Relaxed structures: Fm-3m CsH(110) on Fd-3m ZnAl2O4(110)

3 cells of CsH(110) on 2 of ZnAl2O4(110), with [1-1-2] along [001]; the film is strained by +4.2% and +4.2% in the plane and −2.4% along its normal. The learned potential PET-MAD placed the film on the substrate, for up to three pairs of terminations. DFT then relaxed up to 6 Å on each side of the interface, with the rest of the substrate held and the rest of the film rigid, and the same atoms of each slab alone.

The interface (56 Al, 27 Cs, 27 H, 112 O and 28 Zn atoms), relaxed in r2SCAN+rVV10:
250
Lattice="0 8.0611 0 -11.4001 0 0 0 0 53.76" pbc="T T F"
O -8.534 4.608 7.429
O -2.834 4.608 7.429
O -8.549 1.198 7.912
O -2.849 1.198 7.912
Al -8.547 3.015 7.96
Al -2.847 3.015 7.96
Zn -8.548 5.989 8.737
Zn -2.848 5.989 8.737
O -9.874 2.832 9.186
O -7.227 2.827 9.193
O -4.174 2.832 9.186
O -1.527 2.827 9.193
O -10.03 7.19 9.183
O -7.068 7.191 9.186
O -4.33 7.19 9.183
O -1.368 7.191 9.186
Al -9.834 0.882 9.254
Al -7.265 0.881 9.258
Al -4.134 0.882 9.254
Al -1.565 0.881 9.258
Zn -5.703 3.913 9.318
Zn -0.003 3.913 9.318
O -11.398 0.923 10.244
O -5.698 0.923 10.244
Al -11.399 7.003 10.386
Al -5.699 7.003 10.386
O -8.552 1.16 10.534
O -2.852 1.16 10.534
Al -8.552 3.041 10.653
Al -2.852 3.041 10.653
O -8.55 4.896 10.691
O -2.85 4.896 10.691
O -5.7 5.151 10.692
O 0 5.151 10.692
Zn -5.7 1.968 11.957
Zn 0 1.968 11.957
O -9.841 3.135 11.998
O -7.261 3.135 11.999
O -4.141 3.135 11.998
O -1.56 3.135 11.999
Al -9.962 5.068 11.966
Al -7.139 5.068 11.965
Al -4.261 5.068 11.966
Al -1.439 5.068 11.965
O -10.157 6.94 11.97
O -6.944 6.94 11.971
O -4.457 6.94 11.97
O -1.244 6.94 11.971
Zn -8.55 7.971 12.036
Zn -2.85 7.971 12.036
O -8.55 4.924 13.235
O -2.85 4.924 13.235
O -5.7 5.153 13.235
O 0 5.153 13.235
Al -8.55 3.023 13.397
Al -2.85 3.023 13.397
Al -5.7 7.053 13.397
Al 0 7.053 13.397
O -5.7 0.893 13.559
O 0 0.893 13.559
O -8.55 1.122 13.559
O -2.85 1.122 13.559
Al -9.975 1.008 14.822
Al -7.125 1.008 14.822
Al -4.275 1.008 14.822
Al -1.425 1.008 14.822
O -9.813 2.908 14.822
O -7.287 2.908 14.822
O -4.113 2.908 14.822
O -1.587 2.908 14.822
Zn -5.7 4.03 14.822
Zn 0 4.03 14.822
Zn -8.55 6.046 14.822
Zn -2.85 6.046 14.822
O -10.137 7.168 14.822
O -6.963 7.168 14.822
O -4.437 7.168 14.822
O -1.263 7.168 14.822
O -5.7 0.893 16.085
O 0 0.893 16.085
O -8.55 1.122 16.085
O -2.85 1.122 16.085
Al -8.55 3.023 16.247
Al -2.85 3.023 16.247
Al -5.7 7.053 16.247
Al 0 7.053 16.247
O -8.55 4.924 16.409
O -2.85 4.924 16.409
O -5.7 5.153 16.409
O 0 5.153 16.409
Zn -8.55 0 17.672
Zn -2.85 0 17.672
Zn -5.7 2.015 17.672
Zn 0 2.015 17.672
O -9.813 3.137 17.672
O -7.287 3.137 17.672
O -4.113 3.137 17.672
O -1.587 3.137 17.672
Al -9.975 5.038 17.672
Al -7.125 5.038 17.672
Al -4.275 5.038 17.672
Al -1.425 5.038 17.672
O -10.137 6.939 17.672
O -6.963 6.939 17.672
O -4.437 6.939 17.672
O -1.263 6.939 17.672
O -8.55 4.924 18.935
O -2.85 4.924 18.935
O -5.7 5.153 18.935
O 0 5.153 18.935
Al -8.55 3.023 19.097
Al -2.85 3.023 19.097
Al -5.7 7.053 19.097
Al 0 7.053 19.097
O -5.7 0.893 19.259
O 0 0.893 19.259
O -8.55 1.122 19.259
O -2.85 1.122 19.259
Al -9.975 1.008 20.522
Al -7.125 1.008 20.522
Al -4.275 1.008 20.522
Al -1.425 1.008 20.522
O -9.813 2.908 20.522
O -7.287 2.908 20.522
O -4.113 2.908 20.522
O -1.587 2.908 20.522
Zn -5.7 4.03 20.522
Zn 0 4.03 20.522
Zn -8.55 6.046 20.522
Zn -2.85 6.046 20.522
O -10.137 7.168 20.522
O -6.963 7.168 20.522
O -4.437 7.168 20.522
O -1.263 7.168 20.522
O -5.7 0.893 21.785
O 0 0.893 21.785
O -8.55 1.122 21.785
O -2.85 1.122 21.785
Al -8.55 3.023 21.947
Al -2.85 3.023 21.947
Al -5.7 7.053 21.947
Al 0 7.053 21.947
O -8.55 4.924 22.109
O -2.85 4.924 22.109
O -5.7 5.153 22.109
O 0 5.153 22.109
O -9.838 3.135 23.348
O -7.27 3.133 23.325
O -4.128 3.14 23.347
Zn -8.541 7.963 23.289
Zn -2.863 7.962 23.29
Zn -5.691 1.999 23.392
Zn -0.015 1.971 23.384
O -1.566 3.144 23.375
Al -7.11 5.044 23.405
Al -4.289 5.047 23.398
Al -9.958 5.064 23.365
Al -1.442 5.061 23.36
O -10.156 6.939 23.381
O -6.945 6.923 23.39
O -4.462 6.924 23.375
O -1.244 6.937 23.373
O -2.843 4.908 24.638
O -11.394 5.151 24.64
Al -8.521 3.029 24.682
O -8.557 4.903 24.657
O -5.699 5.109 24.697
O -8.559 1.134 24.802
O -2.851 1.151 24.776
Al -2.891 3.043 24.764
Al -0.001 7.003 24.939
Al -5.72 6.982 24.952
O -5.719 0.92 25.05
O -0.014 0.904 25.087
Zn -0.036 3.795 25.881
Al -4.16 0.942 26.036
Al -9.842 0.879 26.071
Al -7.252 0.937 26.058
Al -1.609 0.851 26.083
O -9.875 2.801 26.104
O -7.244 2.856 26.105
O -4.365 7.224 26.14
O -4.143 2.836 26.186
O -1.549 2.785 26.193
O -10.053 7.189 26.197
O -7.071 7.235 26.199
O -1.35 7.159 26.165
Zn -2.898 5.953 26.368
Zn -5.625 4.134 26.46
Zn -8.524 5.971 26.469
Al -8.562 3.051 27.315
O -2.908 1.073 27.382
O -8.559 1.226 27.458
Al -2.752 2.982 27.593
O -2.906 4.718 27.8
O -8.781 4.638 27.869
H -5.885 4.676 27.906
Cs -0.17 5.567 28.76
H -1.949 2.714 29.039
Cs -4.31 7.131 29.169
Cs -8.2 0.688 30.414
Cs -7.649 5.054 30.47
H -10.025 6.712 30.732
H -9.666 3.13 30.99
H -5.476 1.504 31.074
Cs -0.449 1.036 31.227
Cs -3.615 3.901 31.171
H -2.143 6.568 31.182
Cs -11.238 5.41 33.092
H -5.74 5.352 33.059
H -1.976 2.617 33.327
Cs -3.897 8.012 33.334
H -9.39 0.245 33.392
Cs -7.558 2.703 33.542
Cs -11.36 1.413 35.438
H -5.66 1.413 35.438
H -9.46 4.099 35.438
Cs -3.76 4.099 35.438
Cs -7.56 6.787 35.438
H -1.86 6.787 35.438
H -9.46 0.069 37.618
Cs -3.76 0.069 37.618
Cs -7.56 2.756 37.618
H -1.86 2.756 37.618
Cs -11.36 5.443 37.618
H -5.66 5.443 37.618
Cs -11.36 1.413 39.797
H -5.66 1.413 39.797
H -9.46 4.099 39.797
Cs -3.76 4.099 39.797
Cs -7.56 6.787 39.797
H -1.86 6.787 39.797
H -9.46 0.069 41.977
Cs -3.76 0.069 41.977
Cs -7.56 2.756 41.977
H -1.86 2.756 41.977
Cs -11.36 5.443 41.977
H -5.66 5.443 41.977
Cs -11.355 1.415 44.202
Cs -3.755 4.102 44.202
Cs -7.555 6.79 44.202
H -5.663 1.407 44.335
H -9.463 4.094 44.335
H -1.863 6.781 44.335
H -9.475 0.052 46.157
H -1.875 2.739 46.157
H -5.675 5.426 46.157
Cs -3.762 0.067 46.337
Cs -7.562 2.754 46.337
Cs -11.363 5.441 46.337

The strained slab of Fm-3m CsH(110) alone (27 Cs and 27 H atoms), relaxed in r2SCAN+rVV10:
54
Lattice="0 8.0611 0 -11.4001 0 0 0 0 30.72" pbc="T T F"
Cs -7.602 2.677 6.723
Cs -0.002 5.364 6.723
Cs -3.802 8.051 6.723
H -1.903 2.675 6.847
H -5.703 5.362 6.847
H -9.503 8.05 6.847
H -5.702 1.333 8.694
H -9.502 4.02 8.694
H -1.902 6.707 8.694
Cs -0.001 1.334 8.824
Cs -3.801 4.021 8.824
Cs -7.601 6.708 8.824
Cs -7.599 2.679 11.011
Cs 0.001 5.366 11.011
Cs -3.799 8.053 11.011
H -1.901 2.677 11.068
H -5.7 5.364 11.068
H -9.501 8.051 11.068
Cs -11.398 1.336 13.18
H -5.698 1.336 13.18
H -9.498 4.023 13.18
Cs -3.798 4.023 13.18
Cs -7.598 6.71 13.18
H -1.898 6.71 13.18
Cs -7.598 2.68 15.36
H -1.898 2.68 15.36
Cs -11.398 5.367 15.36
H -5.698 5.367 15.36
H -9.498 8.054 15.36
Cs -3.798 8.054 15.36
Cs -11.398 1.336 17.54
H -5.698 1.336 17.54
H -9.498 4.023 17.54
Cs -3.798 4.023 17.54
Cs -7.598 6.71 17.54
H -1.898 6.71 17.54
Cs -7.598 2.68 19.719
H -1.898 2.68 19.719
Cs -11.398 5.367 19.719
H -5.698 5.367 19.719
H -9.498 8.054 19.719
Cs -3.798 8.054 19.719
Cs -11.393 1.339 21.944
Cs -3.793 4.026 21.944
Cs -7.593 6.713 21.944
H -5.701 1.331 22.077
H -9.501 4.018 22.077
H -1.901 6.705 22.077
H -1.912 2.663 23.899
H -5.713 5.35 23.899
H -9.512 8.037 23.899
Cs -7.6 2.678 24.079
Cs 0 5.365 24.079
Cs -3.8 8.052 24.079
